Relaxed structures from a DFT study of N on S's site beside a vacancy of S across the layer in free-standing monolayer 2H-MoS2

They can include metastable forms and reference structures, such as a clean host or a free molecule. Learned potentials proposed many of the starting structures, and made any amorphous part.

A slab (Mo36NS70, charge -1), relaxed in r2SCAN+rVV10:
107
Lattice="19.0338 0 0 -9.5169 16.4837 0 0 0 19" pbc="T T F"
S 6.337 1.836 7.941
S 9.513 1.826 7.926
S 12.683 1.817 7.91
S 15.871 1.785 7.88
S -1.549 4.489 7.934
S 7.932 4.578 7.93
S 11.108 4.573 7.914
S 14.294 4.567 7.912
S -3.154 7.302 7.918
S 0.011 7.29 7.944
S 3.173 7.316 7.94
S 6.345 7.327 7.93
S 9.522 7.328 7.916
S 12.699 7.324 7.909
S -4.757 10.074 7.916
S -1.585 10.061 7.925
S 1.581 10.06 7.931
S 4.752 10.071 7.926
S 7.929 10.08 7.914
S 11.107 10.083 7.909
S -6.356 12.849 7.918
S -3.182 12.827 7.925
S -0.009 12.815 7.928
S 3.16 12.814 7.926
S 6.33 12.822 7.909
S 9.517 12.842 7.911
S -7.989 15.646 7.934
S -4.783 15.595 7.944
S -1.6 15.57 7.932
S 1.575 15.56 7.926
S 4.743 15.559 7.925
S 7.896 15.6 7.88
S 3.124 1.88 7.98
S 1.604 4.51 7.981
S 4.76 4.579 7.963
Mo 18.938 0.039 9.447
Mo 17.432 2.646 9.448
Mo 3.16 0.037 9.511
Mo 6.34 0.005 9.495
Mo 4.777 2.749 9.518
Mo 7.937 2.747 9.488
Mo 11.109 2.742 9.472
Mo 14.274 2.727 9.454
Mo -3.148 5.463 9.471
Mo 0.026 5.464 9.511
Mo 3.184 5.508 9.518
Mo 6.359 5.502 9.495
Mo 9.528 5.496 9.473
Mo 12.7 5.489 9.463
Mo -4.748 8.232 9.467
Mo -1.582 8.225 9.481
Mo 1.588 8.234 9.495
Mo 4.762 8.247 9.487
Mo 11.112 8.247 9.464
Mo 7.938 8.25 9.473
Mo -6.348 11.003 9.467
Mo -3.175 10.987 9.474
Mo -0.005 10.982 9.482
Mo 3.166 10.986 9.483
Mo 6.343 10.996 9.472
Mo 9.518 11.001 9.462
Mo -4.77 13.747 9.481
Mo -1.595 13.735 9.482
Mo 1.577 13.731 9.483
Mo 4.749 13.731 9.478
Mo 7.914 13.745 9.453
Mo -7.946 13.774 9.471
Mo -0.005 16.479 9.483
Mo 3.163 16.477 9.478
Mo 6.333 16.477 9.478
Mo 1.652 2.783 9.642
N 0.041 1.856 10.116
S 9.528 1.83 11.036
S 12.696 1.828 11.028
S 15.881 1.84 11.026
S -1.56 4.506 11.041
S 7.952 4.584 11.04
S 11.118 4.578 11.023
S 14.287 4.562 11.01
S -3.166 7.297 11.026
S -0.003 7.311 11.047
S 6.36 7.341 11.039
S 9.53 7.333 11.023
S 12.698 7.322 11.018
S -4.763 10.07 11.02
S -1.594 10.063 11.032
S 1.581 10.071 11.042
S 4.763 10.082 11.035
S 7.938 10.087 11.023
S 11.104 10.083 11.018
S -6.367 12.84 11.026
S -3.185 12.818 11.032
S -0.01 12.814 11.037
S 3.165 12.817 11.038
S 6.346 12.828 11.028
S 9.509 12.839 11.01
S -7.98 15.627 11.04
S -4.772 15.572 11.048
S -1.59 15.563 11.042
S 1.58 15.563 11.038
S 4.749 15.562 11.037
S 7.949 15.581 11.026
S 3.214 1.825 11.12
S 6.367 1.831 11.059
S 1.601 4.617 11.12
S 4.785 4.594 11.063
S 3.184 7.344 11.059

A slab (Mo36NS70, charge -1, net moment 2 μB), relaxed in HSE06:
107
Lattice="18.902 0 0 -9.451 16.3696 0 0 0 19" pbc="T T F"
S 3.113 1.831 7.942
S 6.295 1.817 7.935
S 9.451 1.817 7.936
S 12.607 1.817 7.935
S 15.789 1.83 7.943
S -1.567 4.509 7.942
S 1.567 4.509 7.942
S 4.718 4.543 7.947
S 7.874 4.545 7.934
S 11.029 4.545 7.935
S 14.184 4.542 7.948
S -3.146 7.271 7.935
S 0 7.263 7.945
S 3.146 7.272 7.935
S 6.298 7.274 7.934
S 9.451 7.275 7.935
S 12.604 7.274 7.935
S -4.724 10.004 7.936
S -1.574 10.001 7.935
S 1.574 10.001 7.935
S 4.724 10.004 7.936
S 7.875 10.006 7.935
S 11.027 10.006 7.935
S -6.302 12.737 7.935
S -3.152 12.734 7.935
S 0 12.732 7.935
S 3.152 12.734 7.935
S 6.302 12.737 7.935
S 9.451 12.74 7.948
S -7.905 15.486 7.943
S -4.737 15.466 7.945
S -1.578 15.461 7.935
S 1.578 15.461 7.935
S 4.737 15.466 7.945
S 7.905 15.486 7.943
Mo 3.138 0.007 9.494
Mo 6.301 0.001 9.485
Mo 12.601 0.001 9.485
Mo 15.763 0.007 9.494
Mo 1.602 2.744 9.53
Mo 4.727 2.719 9.488
Mo 7.874 2.725 9.482
Mo 11.028 2.725 9.482
Mo 14.175 2.719 9.489
Mo 17.3 2.744 9.53
Mo 0 5.443 9.494
Mo -3.143 5.462 9.489
Mo 3.143 5.462 9.488
Mo 6.301 5.457 9.483
Mo 9.451 5.454 9.48
Mo 12.601 5.457 9.483
Mo -4.722 8.184 9.482
Mo -1.576 8.184 9.485
Mo 1.576 8.184 9.485
Mo 4.722 8.184 9.482
Mo 7.874 8.186 9.48
Mo 11.028 8.186 9.48
Mo -6.299 10.916 9.482
Mo -3.148 10.914 9.481
Mo 0 10.912 9.481
Mo 3.148 10.914 9.481
Mo 6.299 10.916 9.482
Mo 9.451 10.912 9.483
Mo -7.868 13.644 9.489
Mo -4.727 13.641 9.485
Mo -1.576 13.641 9.481
Mo 1.576 13.641 9.482
Mo 4.727 13.641 9.485
Mo 7.868 13.644 9.489
Mo 9.451 16.339 9.531
Mo 0 16.367 9.481
N 0 1.819 10.081
S 6.302 1.817 11.035
S 9.451 1.817 11.028
S 12.6 1.816 11.036
S 4.725 4.547 11.026
S 7.876 4.546 11.028
S 11.026 4.546 11.028
S 14.177 4.547 11.027
S -3.149 7.278 11.035
S 0 7.271 11.031
S 3.149 7.278 11.035
S 6.3 7.276 11.028
S 9.451 7.275 11.025
S 12.602 7.276 11.028
S -4.724 10.004 11.028
S -1.574 10.004 11.029
S 1.574 10.004 11.029
S 4.724 10.004 11.028
S 7.875 10.004 11.028
S 11.027 10.004 11.028
S -6.298 12.731 11.035
S -3.149 12.732 11.029
S 0 12.732 11.028
S 3.149 12.732 11.03
S 6.298 12.731 11.036
S 9.451 12.731 11.027
S -4.729 15.462 11.031
S -1.575 15.459 11.029
S 1.575 15.459 11.03
S 4.729 15.462 11.031
S 3.148 1.814 11.065
S 15.754 1.814 11.066
S -1.57 4.548 11.065
S 1.57 4.548 11.065
S -7.873 15.464 11.065
S 7.873 15.464 11.065

A slab (Mo36NS70, charge -1), relaxed in HSE06:
107
Lattice="18.902 0 0 -9.451 16.3696 0 0 0 19" pbc="T T F"
S 3.116 1.838 7.94
S 6.3 1.818 7.925
S 9.45 1.817 7.925
S 12.6 1.817 7.922
S 15.78 1.831 7.93
S 4.72 4.548 7.945
S 7.875 4.55 7.928
S 11.029 4.55 7.927
S 14.185 4.547 7.943
S -3.142 7.263 7.942
S 3.143 7.264 7.941
S 6.298 7.279 7.933
S 9.452 7.282 7.931
S 12.606 7.279 7.933
S -4.723 10.002 7.938
S -1.574 9.992 7.94
S 1.572 9.992 7.939
S 4.722 10.002 7.935
S 7.876 10.012 7.932
S 11.028 10.012 7.934
S -6.302 12.74 7.933
S -3.153 12.73 7.933
S -0.002 12.724 7.932
S 3.149 12.728 7.93
S 6.3 12.736 7.929
S 9.452 12.747 7.943
S -7.896 15.49 7.927
S -4.734 15.468 7.938
S -1.578 15.456 7.927
S 1.574 15.455 7.925
S 4.729 15.464 7.932
S 7.889 15.484 7.92
S -1.561 4.492 7.956
S 1.566 4.491 7.959
S 0.001 7.247 7.958
Mo 3.144 0.02 9.484
Mo 6.303 0.002 9.476
Mo 12.596 0 9.473
Mo 15.756 0.014 9.476
Mo 4.737 2.723 9.481
Mo 7.876 2.727 9.473
Mo 11.026 2.726 9.472
Mo 14.166 2.72 9.476
Mo 17.299 2.719 9.533
Mo 0.005 5.432 9.514
Mo -3.142 5.451 9.495
Mo 3.147 5.454 9.495
Mo 6.305 5.46 9.479
Mo 9.452 5.458 9.474
Mo 12.6 5.459 9.478
Mo -4.721 8.182 9.484
Mo -1.575 8.176 9.494
Mo 1.576 8.177 9.493
Mo 4.723 8.183 9.483
Mo 7.876 8.191 9.478
Mo 11.029 8.19 9.479
Mo -6.299 10.92 9.482
Mo -3.148 10.912 9.483
Mo -0.001 10.907 9.484
Mo 3.147 10.911 9.481
Mo 6.299 10.918 9.479
Mo 9.451 10.92 9.48
Mo -4.727 13.643 9.481
Mo -1.576 13.639 9.477
Mo 1.574 13.639 9.476
Mo 4.724 13.64 9.477
Mo -7.868 13.655 9.484
Mo 7.865 13.651 9.479
Mo 9.443 16.338 9.485
Mo -0.001 16.366 9.472
Mo 1.601 2.726 9.55
N 0.003 1.835 10.102
S 6.31 1.817 11.028
S 9.451 1.817 11.018
S 12.593 1.815 11.025
S 15.741 1.82 11.049
S 4.737 4.546 11.026
S 7.88 4.546 11.021
S 11.025 4.545 11.021
S 14.17 4.542 11.023
S -3.151 7.269 11.04
S 0.001 7.266 11.044
S 3.154 7.273 11.04
S 6.304 7.278 11.027
S 9.452 7.278 11.022
S 12.6 7.276 11.027
S -4.725 10.005 11.029
S -1.575 10.002 11.033
S 1.575 10.002 11.033
S 4.725 10.005 11.027
S 7.876 10.01 11.026
S 11.026 10.01 11.027
S -6.299 12.74 11.032
S -3.15 12.734 11.027
S -0.001 12.731 11.025
S 3.148 12.733 11.025
S 6.296 12.738 11.029
S 9.449 12.745 11.021
S -4.728 15.468 11.023
S -1.574 15.46 11.022
S 1.573 15.459 11.021
S 4.726 15.465 11.018
S 7.872 15.481 11.048
S 3.164 1.825 11.058
S -1.57 4.532 11.077
S 1.578 4.54 11.08
S -7.876 15.487 11.054

A slab (Mo36NS70, charge -2, net moment 3 μB), relaxed in r2SCAN+rVV10:
107
Lattice="19.0338 0 0 -9.5169 16.4837 0 0 0 19" pbc="T T F"
S 3.102 1.838 7.943
S 6.326 1.828 7.926
S 9.517 1.828 7.924
S 12.708 1.828 7.927
S 15.931 1.838 7.945
S -1.559 4.513 7.944
S 1.558 4.513 7.943
S 4.739 4.567 7.935
S 7.924 4.573 7.923
S 11.109 4.573 7.924
S 14.294 4.567 7.937
S -3.161 7.31 7.927
S 0 7.305 7.934
S 3.16 7.31 7.926
S 6.337 7.322 7.923
S 9.517 7.325 7.923
S 12.696 7.322 7.924
S -4.757 10.073 7.924
S -1.585 10.068 7.923
S 1.585 10.068 7.923
S 4.757 10.074 7.924
S 7.93 10.08 7.924
S 11.103 10.08 7.924
S -6.352 12.837 7.927
S -3.176 12.823 7.923
S 0 12.82 7.922
S 3.176 12.824 7.924
S 6.352 12.838 7.927
S 9.516 12.842 7.937
S -7.975 15.624 7.945
S -4.777 15.577 7.935
S -1.591 15.568 7.923
S 1.591 15.568 7.923
S 4.777 15.578 7.936
S 7.974 15.624 7.946
Mo 0 0.045 9.536
Mo 3.155 0.009 9.497
Mo 15.878 0.009 9.498
Mo -1.549 2.725 9.535
Mo 1.547 2.725 9.533
Mo 4.742 2.738 9.488
Mo 7.924 2.741 9.478
Mo 11.11 2.741 9.478
Mo 14.291 2.738 9.49
Mo -3.157 5.484 9.489
Mo 0 5.474 9.496
Mo 3.157 5.484 9.488
Mo 6.338 5.49 9.479
Mo 9.517 5.49 9.476
Mo 12.695 5.49 9.48
Mo -4.751 8.238 9.478
Mo -1.583 8.238 9.482
Mo 1.583 8.238 9.482
Mo 4.75 8.238 9.477
Mo 7.927 8.243 9.476
Mo 11.106 8.243 9.476
Mo -6.344 10.997 9.478
Mo -3.17 10.99 9.477
Mo 0 10.988 9.477
Mo 3.169 10.99 9.477
Mo 6.343 10.997 9.478
Mo 9.517 10.995 9.48
Mo -4.76 13.74 9.482
Mo -1.587 13.736 9.477
Mo 1.586 13.736 9.477
Mo 4.76 13.74 9.483
Mo -7.932 13.753 9.489
Mo 7.932 13.753 9.49
Mo -3.177 16.482 9.482
Mo 0 16.479 9.477
Mo 3.176 16.482 9.483
N -0.001 1.833 10.383
S 6.336 1.828 11.038
S 9.516 1.828 11.03
S 12.696 1.828 11.04
S 4.749 4.573 11.033
S 7.927 4.574 11.03
S 11.105 4.575 11.031
S 14.284 4.573 11.035
S -3.166 7.32 11.039
S 0 7.319 11.038
S 3.165 7.319 11.038
S 6.34 7.324 11.03
S 9.516 7.325 11.028
S 12.693 7.324 11.031
S -4.756 10.074 11.03
S -1.585 10.073 11.033
S 1.585 10.073 11.032
S 4.756 10.073 11.03
S 7.929 10.076 11.031
S 11.104 10.076 11.031
S -6.346 12.828 11.039
S -3.172 12.821 11.033
S 0 12.82 11.031
S 3.171 12.82 11.033
S 6.346 12.828 11.04
S 9.517 12.829 11.035
S -4.764 15.57 11.039
S -1.587 15.566 11.033
S 1.586 15.566 11.033
S 4.764 15.57 11.04
S 3.15 1.825 11.076
S 15.883 1.825 11.078
S -1.569 4.563 11.077
S 1.569 4.562 11.076
S -7.936 15.589 11.077
S 7.936 15.589 11.078

A slab (Mo36NS70, charge -2, net moment 1 μB), relaxed in r2SCAN+rVV10:
107
Lattice="19.0338 0 0 -9.5169 16.4837 0 0 0 19" pbc="T T F"
S 3.128 1.846 7.942
S 6.338 1.83 7.931
S 9.516 1.828 7.93
S 12.695 1.825 7.927
S 15.899 1.836 7.927
S -1.569 4.537 7.933
S 1.577 4.533 7.941
S 4.751 4.574 7.945
S 7.931 4.576 7.929
S 11.108 4.576 7.928
S 14.286 4.568 7.94
S -3.164 7.319 7.929
S 0.002 7.309 7.941
S 3.169 7.321 7.93
S 6.343 7.327 7.929
S 9.519 7.326 7.928
S 12.695 7.322 7.928
S -4.757 10.073 7.931
S -1.584 10.068 7.931
S 1.585 10.071 7.931
S 4.756 10.074 7.929
S 7.931 10.078 7.927
S 11.104 10.079 7.928
S -6.346 12.83 7.93
S -3.175 12.824 7.931
S -0.002 12.819 7.93
S 3.173 12.822 7.93
S 6.343 12.828 7.927
S 9.513 12.835 7.941
S -7.958 15.604 7.934
S -4.772 15.577 7.942
S -1.589 15.568 7.932
S 1.588 15.567 7.93
S 4.768 15.573 7.937
S 7.955 15.598 7.928
Mo 3.16 0.013 9.498
Mo 6.343 0.001 9.488
Mo 12.69 -0.001 9.486
Mo 15.874 0.006 9.494
Mo 4.757 2.738 9.491
Mo 7.93 2.744 9.483
Mo 11.106 2.743 9.482
Mo 14.275 2.731 9.487
Mo 1.61 2.761 9.538
Mo 17.406 2.758 9.521
Mo -3.16 5.492 9.486
Mo 0.006 5.477 9.497
Mo 3.164 5.498 9.49
Mo 6.347 5.496 9.484
Mo 9.521 5.492 9.48
Mo 12.694 5.49 9.482
Mo -4.753 8.238 9.482
Mo -1.583 8.238 9.487
Mo 1.587 8.24 9.487
Mo 4.756 8.242 9.482
Mo 7.931 8.245 9.48
Mo 11.107 8.243 9.479
Mo -6.345 10.995 9.482
Mo -3.17 10.99 9.482
Mo -0.001 10.988 9.483
Mo 3.171 10.991 9.482
Mo 6.343 10.993 9.481
Mo 9.516 10.994 9.482
Mo -7.927 13.748 9.487
Mo -4.76 13.74 9.487
Mo -1.588 13.736 9.484
Mo 1.585 13.735 9.483
Mo 4.758 13.737 9.486
Mo 7.917 13.743 9.487
Mo 9.505 16.442 9.523
Mo 0.001 16.481 9.483
N -0.005 1.828 10.044
S 6.346 1.832 11.043
S 9.517 1.83 11.035
S 12.689 1.827 11.042
S 4.76 4.58 11.033
S 7.935 4.578 11.034
S 11.106 4.577 11.034
S 14.279 4.572 11.031
S -3.169 7.323 11.041
S 0.001 7.319 11.04
S 3.174 7.327 11.043
S 6.346 7.33 11.034
S 9.519 7.327 11.03
S 12.693 7.324 11.033
S -4.758 10.073 11.033
S -1.585 10.071 11.037
S 1.586 10.075 11.037
S 4.757 10.074 11.034
S 7.931 10.076 11.033
S 11.103 10.077 11.032
S -6.346 12.824 11.041
S -3.173 12.822 11.037
S -0.002 12.819 11.036
S 3.172 12.82 11.037
S 6.341 12.822 11.042
S 9.513 12.825 11.031
S -4.764 15.571 11.04
S -1.585 15.566 11.037
S 1.586 15.567 11.037
S 4.761 15.569 11.04
S 3.167 1.829 11.072
S 15.867 1.824 11.073
S -1.574 4.57 11.071
S 1.582 4.575 11.072
S -7.932 15.582 11.071
S 7.927 15.574 11.073

A slab (Mo36NS70, charge -2, net moment 1 μB), relaxed in HSE06:
107
Lattice="18.902 0 0 -9.451 16.3696 0 0 0 19" pbc="T T F"
S 6.282 1.817 7.935
S 9.45 1.817 7.931
S 12.619 1.818 7.933
S 15.817 1.833 7.95
S 4.708 4.537 7.946
S 7.87 4.542 7.932
S 11.031 4.543 7.932
S 14.192 4.538 7.946
S -3.141 7.26 7.934
S 0 7.253 7.941
S 3.14 7.259 7.933
S 6.294 7.271 7.931
S 9.451 7.274 7.931
S 12.607 7.272 7.932
S -4.724 10.004 7.931
S -1.574 9.997 7.929
S 1.573 9.998 7.928
S 4.724 10.003 7.93
S 7.875 10.009 7.93
S 11.027 10.01 7.931
S -6.308 12.748 7.934
S -3.154 12.734 7.93
S 0 12.731 7.927
S 3.153 12.735 7.927
S 6.308 12.747 7.93
S 9.451 12.75 7.943
S -4.742 15.47 7.942
S -1.58 15.461 7.93
S 1.58 15.461 7.928
S 4.744 15.471 7.937
S 7.921 15.51 7.948
S 3.084 1.828 7.954
S -1.554 4.484 7.952
S 1.553 4.482 7.953
S -7.916 15.513 7.951
Mo -0.001 0.038 9.536
Mo 3.138 0.007 9.497
Mo 6.298 -0.001 9.482
Mo 12.605 0 9.478
Mo 15.77 0.011 9.488
Mo -1.546 2.711 9.536
Mo 1.541 2.708 9.54
Mo 4.713 2.721 9.491
Mo 7.87 2.723 9.478
Mo 11.032 2.723 9.477
Mo 14.188 2.721 9.489
Mo -3.139 5.449 9.49
Mo -0.001 5.434 9.492
Mo 3.138 5.449 9.49
Mo 6.296 5.453 9.48
Mo 9.451 5.453 9.476
Mo 12.605 5.454 9.48
Mo -4.719 8.182 9.478
Mo -1.573 8.181 9.48
Mo 1.573 8.181 9.48
Mo 4.718 8.181 9.477
Mo 7.873 8.186 9.475
Mo 11.029 8.186 9.475
Mo -6.3 10.92 9.477
Mo -3.148 10.914 9.475
Mo 0 10.912 9.474
Mo 3.148 10.914 9.473
Mo 6.299 10.92 9.475
Mo 9.451 10.918 9.477
Mo -4.726 13.644 9.481
Mo -1.575 13.641 9.474
Mo 1.576 13.641 9.473
Mo 4.727 13.644 9.477
Mo -7.877 13.655 9.488
Mo 7.875 13.654 9.486
Mo 0.001 16.366 9.475
N 0.001 1.817 10.37
S 6.295 1.815 11.031
S 9.451 1.815 11.021
S 12.607 1.814 11.029
S 4.719 4.543 11.027
S 7.874 4.543 11.023
S 11.028 4.543 11.023
S 14.182 4.543 11.026
S -3.145 7.272 11.031
S 0 7.266 11.026
S 3.144 7.273 11.03
S 6.296 7.275 11.022
S 9.45 7.275 11.019
S 12.605 7.275 11.023
S -4.723 10.005 11.021
S -1.573 10.003 11.022
S 1.574 10.004 11.021
S 4.723 10.005 11.019
S 7.873 10.007 11.021
S 11.027 10.007 11.022
S -6.301 12.738 11.03
S -3.148 12.732 11.023
S 0.001 12.731 11.019
S 3.15 12.733 11.02
S 6.3 12.739 11.027
S 9.45 12.739 11.024
S -4.729 15.461 11.031
S -1.574 15.458 11.023
S 1.577 15.458 11.021
S 4.734 15.464 11.023
S 3.135 1.81 11.073
S 15.767 1.811 11.07
S -1.562 4.536 11.072
S 1.561 4.536 11.073
S -7.878 15.476 11.07
S 7.878 15.476 11.068

A slab (Mo36NS70, charge -1), relaxed in HSE06:
107
Lattice="18.902 0 0 -9.451 16.3696 0 0 0 19" pbc="T T F"
S 3.139 1.769 7.89
S 6.305 1.804 7.914
S 9.455 1.814 7.926
S 12.61 1.825 7.942
S 1.538 4.457 7.94
S 4.707 4.534 7.915
S 7.87 4.542 7.915
S 11.025 4.547 7.93
S -0.011 7.239 7.947
S 3.132 7.249 7.921
S -3.151 7.266 7.943
S 6.291 7.273 7.911
S 9.447 7.278 7.917
S 12.601 7.276 7.931
S -4.719 10.003 7.927
S -1.571 9.991 7.932
S 1.575 9.991 7.925
S 4.725 10.004 7.917
S 7.873 10.013 7.911
S 11.028 10.011 7.916
S -6.286 12.734 7.914
S -3.14 12.727 7.928
S 0.008 12.727 7.928
S 3.161 12.738 7.925
S 6.314 12.76 7.921
S 9.453 12.753 7.917
S -7.838 15.492 7.891
S -4.713 15.453 7.933
S -1.565 15.453 7.928
S 1.589 15.463 7.931
S 4.752 15.488 7.947
S 7.937 15.535 7.941
S 15.8 1.87 7.988
S -1.595 4.482 7.987
S 14.176 4.548 7.966
Mo 0.099 0.039 9.456
Mo 12.606 0.005 9.487
Mo 15.765 0.034 9.508
Mo 1.585 2.622 9.452
Mo 4.726 2.709 9.451
Mo 7.87 2.723 9.465
Mo 11.019 2.728 9.48
Mo 14.157 2.732 9.514
Mo -0.024 5.428 9.508
Mo 3.128 5.424 9.467
Mo 6.291 5.451 9.456
Mo 9.44 5.458 9.465
Mo 12.587 5.465 9.487
Mo 15.738 5.473 9.514
Mo -4.729 8.191 9.48
Mo -1.578 8.179 9.488
Mo 1.572 8.169 9.474
Mo 4.716 8.174 9.46
Mo 7.867 8.189 9.457
Mo 11.019 8.193 9.466
Mo -6.299 10.92 9.466
Mo -3.144 10.911 9.476
Mo 0.006 10.906 9.474
Mo 3.153 10.911 9.466
Mo 6.305 10.926 9.46
Mo 9.451 10.923 9.457
Mo -7.858 13.649 9.453
Mo -4.715 13.636 9.475
Mo -1.566 13.636 9.476
Mo 1.584 13.64 9.473
Mo 4.738 13.652 9.474
Mo 7.893 13.676 9.468
Mo -6.288 16.362 9.481
Mo -3.141 16.363 9.474
Mo 0.005 16.366 9.475
Mo 17.262 2.768 9.644
N -0.044 1.841 10.13
S 3.133 1.831 11.02
S 6.295 1.817 11.015
S 9.44 1.818 11.02
S 12.577 1.819 11.044
S 1.551 4.477 11.028
S 4.716 4.532 10.998
S 7.862 4.547 11.008
S 11.005 4.552 11.024
S 14.148 4.563 11.049
S 3.145 7.247 11.012
S -3.162 7.297 11.044
S 0.004 7.264 11.033
S 6.293 7.271 11.003
S 9.438 7.282 11.007
S 12.586 7.291 11.024
S -4.729 10.013 11.021
S -1.569 10.003 11.026
S 1.583 9.995 11.016
S 4.73 10 11.005
S 7.875 10.011 11.003
S 11.019 10.015 11.009
S -6.3 12.736 11.016
S -3.141 12.727 11.024
S 0.011 12.726 11.021
S 3.162 12.729 11.016
S 6.322 12.75 11.012
S 9.459 12.746 10.999
S -7.892 15.466 11.022
S -4.712 15.452 11.028
S -1.567 15.455 11.023
S 1.579 15.455 11.025
S 4.737 15.463 11.032
S 7.922 15.516 11.029
S 15.702 1.807 11.109
S -1.591 4.597 11.11

A slab (Mo36NS70, charge -2, net moment 3 μB), relaxed in HSE06:
107
Lattice="18.902 0 0 -9.451 16.3696 0 0 0 19" pbc="T T F"
S 6.282 1.817 7.935
S 9.451 1.817 7.932
S 12.62 1.817 7.935
S 4.707 4.537 7.946
S 7.87 4.543 7.932
S 11.032 4.543 7.932
S 14.194 4.536 7.946
S -3.14 7.259 7.935
S 0 7.255 7.942
S 3.14 7.259 7.935
S 6.294 7.272 7.932
S 9.451 7.275 7.931
S 12.608 7.272 7.932
S -4.725 10.004 7.931
S -1.575 9.998 7.929
S 1.574 9.998 7.93
S 4.724 10.004 7.932
S 7.875 10.01 7.932
S 11.027 10.01 7.932
S -6.309 12.749 7.935
S -3.154 12.735 7.93
S 0 12.731 7.928
S 3.154 12.735 7.93
S 6.309 12.749 7.935
S 9.451 12.752 7.946
S -4.743 15.47 7.942
S -1.58 15.461 7.93
S 1.58 15.461 7.93
S 4.743 15.47 7.942
S 3.083 1.828 7.954
S 15.818 1.827 7.953
S -1.55 4.484 7.954
S 1.55 4.483 7.954
S -7.919 15.514 7.955
S 7.919 15.514 7.956
Mo 0 0.043 9.543
Mo 3.136 0.008 9.497
Mo 6.297 -0.001 9.481
Mo 12.604 -0.001 9.481
Mo 15.765 0.009 9.497
Mo -1.541 2.707 9.54
Mo 1.54 2.707 9.541
Mo 4.712 2.721 9.49
Mo 7.87 2.723 9.477
Mo 11.032 2.723 9.478
Mo 14.19 2.721 9.491
Mo -3.137 5.447 9.491
Mo -0.001 5.439 9.496
Mo 3.137 5.448 9.49
Mo 6.295 5.453 9.479
Mo 9.451 5.453 9.476
Mo 12.606 5.453 9.48
Mo -4.719 8.181 9.478
Mo -1.573 8.182 9.481
Mo 1.573 8.182 9.481
Mo 4.718 8.181 9.477
Mo 7.873 8.186 9.476
Mo 11.029 8.186 9.476
Mo -6.3 10.92 9.478
Mo -3.148 10.914 9.475
Mo 0 10.912 9.475
Mo 3.147 10.914 9.475
Mo 6.299 10.92 9.478
Mo 9.451 10.918 9.48
Mo -4.727 13.644 9.481
Mo -1.576 13.641 9.475
Mo 1.575 13.641 9.475
Mo 4.726 13.644 9.481
Mo -7.877 13.656 9.49
Mo 7.876 13.656 9.49
Mo 0 16.366 9.475
N 0 1.819 10.391
S 6.295 1.815 11.03
S 9.451 1.815 11.021
S 12.607 1.815 11.031
S 4.718 4.543 11.026
S 7.873 4.543 11.023
S 11.028 4.543 11.023
S 14.183 4.543 11.027
S -3.144 7.271 11.03
S 0 7.271 11.029
S 3.144 7.271 11.03
S 6.296 7.275 11.023
S 9.451 7.275 11.02
S 12.605 7.275 11.023
S -4.723 10.005 11.021
S -1.574 10.004 11.023
S 1.573 10.004 11.023
S 4.723 10.005 11.021
S 7.874 10.007 11.023
S 11.028 10.007 11.023
S -6.301 12.738 11.03
S -3.149 12.732 11.023
S 0 12.731 11.02
S 3.149 12.732 11.023
S 6.3 12.738 11.031
S 9.451 12.739 11.027
S -4.729 15.462 11.03
S -1.575 15.458 11.023
S 1.575 15.458 11.023
S 4.729 15.462 11.03
S 3.134 1.811 11.072
S 15.768 1.811 11.072
S -1.56 4.536 11.072
S 1.56 4.537 11.072
S -7.877 15.477 11.072
S 7.877 15.478 11.072

A slab (Mo36NS70, charge -1, net moment 2 μB), relaxed in HSE06:
107
Lattice="18.902 0 0 -9.451 16.3696 0 0 0 19" pbc="T T F"
S 3.113 1.831 7.943
S 6.295 1.817 7.935
S 9.451 1.817 7.935
S 12.607 1.817 7.935
S 15.789 1.831 7.943
S -1.567 4.508 7.943
S 1.567 4.508 7.943
S 4.718 4.542 7.948
S 7.873 4.545 7.934
S 11.028 4.545 7.934
S 14.184 4.542 7.948
S -3.146 7.271 7.935
S 0 7.262 7.945
S 3.146 7.271 7.935
S 6.298 7.274 7.934
S 9.451 7.275 7.934
S 12.604 7.274 7.934
S -4.724 10.004 7.935
S -1.574 10.001 7.935
S 1.574 10.001 7.935
S 4.724 10.004 7.935
S 7.875 10.006 7.934
S 11.027 10.006 7.934
S -6.302 12.737 7.935
S -3.152 12.734 7.935
S 0 12.732 7.934
S 3.152 12.734 7.935
S 6.302 12.737 7.935
S 9.451 12.741 7.948
S -7.905 15.486 7.943
S -4.737 15.466 7.945
S -1.578 15.46 7.935
S 1.578 15.46 7.935
S 4.737 15.466 7.945
S 7.905 15.486 7.943
Mo 3.138 0.007 9.494
Mo 6.301 0.001 9.485
Mo 12.601 0.001 9.485
Mo 15.763 0.007 9.494
Mo 1.602 2.744 9.531
Mo 4.727 2.719 9.489
Mo 7.874 2.725 9.482
Mo 11.028 2.725 9.482
Mo 14.175 2.719 9.489
Mo 17.3 2.744 9.531
Mo 0 5.443 9.494
Mo -3.143 5.462 9.489
Mo 3.143 5.462 9.489
Mo 6.301 5.457 9.483
Mo 9.451 5.454 9.48
Mo 12.601 5.457 9.483
Mo -4.722 8.184 9.482
Mo -1.576 8.184 9.485
Mo 1.576 8.184 9.485
Mo 4.722 8.184 9.482
Mo 7.874 8.186 9.48
Mo 11.028 8.186 9.48
Mo -6.3 10.916 9.482
Mo -3.148 10.914 9.481
Mo 0 10.912 9.481
Mo 3.148 10.914 9.481
Mo 6.299 10.916 9.482
Mo 9.451 10.912 9.483
Mo -7.868 13.644 9.489
Mo -4.727 13.641 9.485
Mo -1.576 13.641 9.481
Mo 1.576 13.641 9.481
Mo 4.727 13.641 9.485
Mo 7.868 13.644 9.489
Mo 9.451 16.339 9.531
Mo 0 16.367 9.481
N 0 1.819 10.082
S 6.302 1.816 11.035
S 9.451 1.817 11.027
S 12.599 1.816 11.035
S 4.726 4.547 11.027
S 7.876 4.546 11.028
S 11.026 4.546 11.028
S 14.176 4.547 11.027
S -3.149 7.278 11.035
S 0 7.272 11.031
S 3.149 7.278 11.035
S 6.3 7.276 11.028
S 9.451 7.275 11.025
S 12.602 7.276 11.028
S -4.724 10.004 11.027
S -1.574 10.004 11.029
S 1.574 10.004 11.029
S 4.724 10.004 11.027
S 7.874 10.004 11.028
S 11.027 10.004 11.028
S -6.298 12.731 11.035
S -3.149 12.732 11.029
S 0 12.732 11.027
S 3.149 12.732 11.029
S 6.298 12.731 11.035
S 9.451 12.731 11.027
S -4.729 15.462 11.031
S -1.575 15.459 11.029
S 1.575 15.459 11.029
S 4.729 15.462 11.031
S 3.149 1.814 11.065
S 15.753 1.814 11.066
S -1.57 4.548 11.066
S 1.57 4.548 11.066
S -7.873 15.464 11.065
S 7.873 15.464 11.065
